Relaxed crystal structures

Y2TiO3(O2)2 (Immm), relaxed in r2SCAN+rVV10:
{"group": "Immm", "cell": {"a": 3.684, "b": 4.129, "c": 16.249}, "sites": [["Y", "4i", 0, 0, 0.3164], ["Ti", "2a", 0, 0, 0], ["O", "2b", 0, 0.5, 0.5], ["O", "4j", 0.5, 0, 0.2347], ["O", "8l", 0, 0.3246, 0.0934]]}

Y2TiO3(O2)2 (Cmc21), relaxed in r2SCAN+rVV10:
{"group": "Cmc2_1", "cell": {"a": 16.264, "b": 5.612, "c": 5.326}, "sites": [["Y", "8b", 0.1816, 0.2396, 0.25], ["Ti", "4a", 0, 0.6897, 0.3323], ["O", "4a", 0, 0.6153, 0.66], ["O", "8b", 0.254, -0.0055, -0.0035], ["O", "8b", 0.0924, 0.9133, 0.3574], ["O", "8b", 0.1079, 0.7113, 0.1862]]}

Y2TiO3(O2)2 (P212121), relaxed in r2SCAN+rVV10:
{"group": "P2_12_12_1", "cell": {"a": 11.188, "b": 3.962, "c": 10.648}, "sites": [["Y", "4a", 0.0991, 0.2429, 0.4869], ["Y", "4a", 0.1194, 0.2162, 0.8113], ["Ti", "4a", 0.1966, 0.2911, 0.1526], ["O", "4a", 0.4753, 0.2781, 0.3403], ["O", "4a", 0.2282, 0.2451, 0.3162], ["O", "4a", 0.2554, 0.2457, 0.6456], ["O", "4a", 0.0254, 0.409, 0.14], ["O", "4a", 0.059, 0.1398, 0.0493], ["O", "4a", 0.2958, 0.2605, 0.9865], ["O", "4a", 0.3748, 0.2555, 0.0989]]}

Y2TiO3(O2)2 (P21/m), relaxed in r2SCAN+rVV10:
{"group": "P2_1/m", "cell": {"a": 27.828, "b": 3.767, "c": 10.931, "beta": 89.38}, "sites": [["Y", "2e", 0.0427, 0.25, 0.2205], ["Y", "2e", 0.1459, 0.75, 0.7149], ["Y", "2e", 0.3222, 0.75, 0.7516], ["Y", "2e", 0.224, 0.25, 0.2736], ["Y", "2e", 0.0495, 0.25, 0.559], ["Y", "2e", 0.136, 0.75, 0.0504], ["Y", "2e", 0.3231, 0.75, 0.4201], ["Y", "2e", 0.2405, 0.25, 0.9442], ["Ti", "2e", 0.0666, 0.25, 0.8759], ["Ti", "2e", 0.1185, 0.75, 0.3803], ["Ti", "2e", 0.3069, 0.75, 0.1318], ["Ti", "2e", 0.2496, 0.25, 0.6018], ["O", "2e", 0.1831, 0.25, 0.0993], ["O", "2e", 0.0017, 0.75, 0.6051], ["O", "2e", 0.1922, 0.75, 0.889], ["O", "2e", 0.3611, 0.75, 0.5882], ["O", "2e", 0.0855, 0.25, 0.0397], ["O", "2e", 0.0987, 0.75, 0.5443], ["O", "2e", 0.2948, 0.75, 0.9517], ["O", "2e", 0.2799, 0.25, 0.4416], ["O", "2e", 0.0999, 0.25, 0.7267], ["O", "2e", 0.0891, 0.75, 0.2251], ["O", "2e", 0.2646, 0.75, 0.2644], ["O", "2e", 0.2818, 0.25, 0.7563], ["O", "2e", 0.1873, 0.25, 0.6316], ["O", "2e", 0.3571, 0.75, 0.2248], ["O", "2e", 0.1808, 0.75, 0.3538], ["O", "2e", 0.0045, 0.25, 0.8396], ["O", "2e", 0.0981, 0.25, 0.3817], ["O", "2e", 0.0883, 0.75, 0.8785], ["O", "2e", 0.2627, 0.75, 0.6033], ["O", "2e", 0.2849, 0.25, 0.1178], ["O", "2e", 0.3942, 0.25, 0.4069], ["O", "2e", 0.4315, 0.25, 0.3491], ["O", "2e", 0.3855, 0.25, 0.8149], ["O", "2e", 0.4219, 0.25, 0.8764], ["O", "2e", 0.4575, 0.75, 0.0615], ["O", "2e", 0.4719, 0.75, 0.165], ["O", "2e", 0.4653, 0.75, 0.5714], ["O", "2e", 0.463, 0.75, 0.6816]]}

Y2TiO5 (P21/m), relaxed in r2SCAN+rVV10:
{"group": "P2_1/m", "cell": {"a": 9.595, "b": 3.68, "c": 5.994, "beta": 89.22}, "sites": [["Y", "2e", 0.3479, 0.25, 0.9196], ["Y", "2e", 0.0147, 0.25, 0.2445], ["Ti", "2e", 0.2935, 0.75, 0.3852], ["O", "2e", 0.1097, 0.25, 0.8975], ["O", "2e", 0.0988, 0.75, 0.4216], ["O", "2e", 0.4133, 0.75, 0.121], ["O", "2e", 0.3549, 0.75, 0.6645], ["O", "2e", 0.2636, 0.25, 0.2953]]}

Y2TiO3(O2)2 (P-1), relaxed in r2SCAN+rVV10:
{"group": "P-1", "cell": {"a": 3.675, "b": 5.987, "c": 49.969, "alpha": 92.03, "beta": 90.82, "gamma": 90.02}, "sites": [["Y", "2i", 0.181, 0.4365, 0.1459], ["Y", "2i", 0.1934, 0.135, 0.2085], ["Y", "2i", 0.2184, 0.5139, 0.3369], ["Y", "2i", 0.2308, 0.2151, 0.401], ["Y", "2i", 0.2557, 0.5924, 0.5292], ["Y", "2i", 0.2681, 0.2935, 0.5933], ["Y", "2i", 0.2931, 0.6707, 0.7216], ["Y", "2i", 0.3054, 0.3699, 0.7855], ["Ti", "2i", 0.205, 0.791, 0.2681], ["Ti", "2i", 0.2423, 0.869, 0.4603], ["Ti", "2i", 0.2796, 0.9474, 0.6526], ["Ti", "2i", 0.3171, 0.0178, 0.8454], ["O", "2i", 0.0071, 0.0358, 0.0824], ["O", "2i", 0.1034, 0.7136, 0.0296], ["O", "2i", 0.1301, 0.4272, 0.9695], ["O", "2i", 0.1841, 0.0684, 0.1612], ["O", "2i", 0.1899, 0.4786, 0.1901], ["O", "2i", 0.1978, 0.8119, 0.2306], ["O", "2i", 0.2073, 0.0752, 0.2799], ["O", "2i", 0.2095, 0.5362, 0.291], ["O", "2i", 0.2215, 0.1452, 0.3532], ["O", "2i", 0.2272, 0.5551, 0.3827], ["O", "2i", 0.2303, 0.522, 0.0923], ["O", "2i", 0.2351, 0.8905, 0.4229], ["O", "2i", 0.2419, 0.0951, 0.9173], ["O", "2i", 0.2446, 0.1532, 0.4722], ["O", "2i", 0.2468, 0.6144, 0.4834], ["O", "2i", 0.2588, 0.2236, 0.5455], ["O", "2i", 0.2645, 0.6336, 0.575], ["O", "2i", 0.2724, 0.969, 0.6152], ["O", "2i", 0.2819, 0.2316, 0.6645], ["O", "2i", 0.2841, 0.6929, 0.6757], ["O", "2i", 0.2961, 0.3009, 0.7377], ["O", "2i", 0.3019, 0.7107, 0.7674], ["O", "2i", 0.3098, 0.048, 0.8076], ["O", "2i", 0.3177, 0.3011, 0.8585], ["O", "2i", 0.3214, 0.7555, 0.8661], ["O", "2i", 0.3734, 0.1922, 0.0181], ["O", "2i", 0.4038, 0.8853, 0.9669], ["O", "2i", 0.4573, 0.4438, 0.0776]]}

Y2TiO3(O2)2 (P-1), relaxed in r2SCAN+rVV10:
{"group": "P-1", "cell": {"a": 12.698, "b": 3.66, "c": 5.951, "alpha": 90.02, "beta": 83.38, "gamma": 93.41}, "sites": [["Y", "2i", 0.2616, 0.3034, 0.8603], ["Y", "2i", 0.0132, 0.2527, 0.2451], ["Ti", "2i", 0.2273, 0.7969, 0.3272], ["O", "2i", 0.0852, 0.2675, 0.876], ["O", "2i", 0.0769, 0.7659, 0.407], ["O", "2i", 0.3097, 0.8137, 0.0392], ["O", "2i", 0.281, 0.808, 0.593], ["O", "2i", 0.2004, 0.2913, 0.2494], ["O", "2i", 0.4745, 0.3606, 0.7416], ["O", "2i", 0.5366, 0.6238, 0.7263]]}

Y2TiO3(O2)2 (C2/m), relaxed in r2SCAN+rVV10:
{"group": "C2/m", "cell": {"a": 23.172, "b": 3.733, "c": 6.208, "beta": 96.43}, "sites": [["Y", "4i", 0.1157, 0, 0.3374], ["Y", "4i", 0.2374, 0, 0.7406], ["Ti", "4i", 0.3715, 0, 0.1475], ["O", "4i", 0.0004, 0, 0.0972], ["O", "4i", 0.1331, 0, 0.7928], ["O", "4i", 0.212, 0, 0.3665], ["O", "4i", 0.2924, 0, 0.0677], ["O", "4i", 0.3557, 0, 0.482], ["O", "4i", 0.4019, 0, 0.8941], ["O", "4i", 0.4192, 0, 0.4611]]}

Y2TiO3(O2)2 (Pnma), relaxed in r2SCAN+rVV10:
{"group": "Pnma", "cell": {"a": 10.693, "b": 4.002, "c": 10.719}, "sites": [["Y", "4c", 0.0912, 0.25, 0.1013], ["Y", "4c", 0.1201, 0.25, 0.7253], ["Ti", "4c", 0.0867, 0.25, 0.4208], ["O", "4c", 0.0098, 0.25, 0.9059], ["O", "4c", 0.4699, 0.25, 0.218], ["O", "4c", 0.4762, 0.25, 0.9341], ["O", "8d", 0.2042, 0.068, 0.2857], ["O", "8d", 0.2244, 0.0672, 0.5381]]}

Y2TiO5 (Pnma), relaxed in r2SCAN+rVV10:
{"group": "Pnma", "cell": {"a": 10.424, "b": 3.629, "c": 10.853}, "sites": [["Y", "4c", 0.1077, 0.25, 0.0921], ["Y", "4c", 0.1067, 0.25, 0.7166], ["Ti", "4c", 0.1413, 0.25, 0.4027], ["O", "4c", 0.0242, 0.25, 0.9052], ["O", "4c", 0.5081, 0.25, 0.2196], ["O", "4c", 0.4148, 0.25, 0.932], ["O", "4c", 0.2554, 0.25, 0.2763], ["O", "4c", 0.2464, 0.25, 0.5519]]}
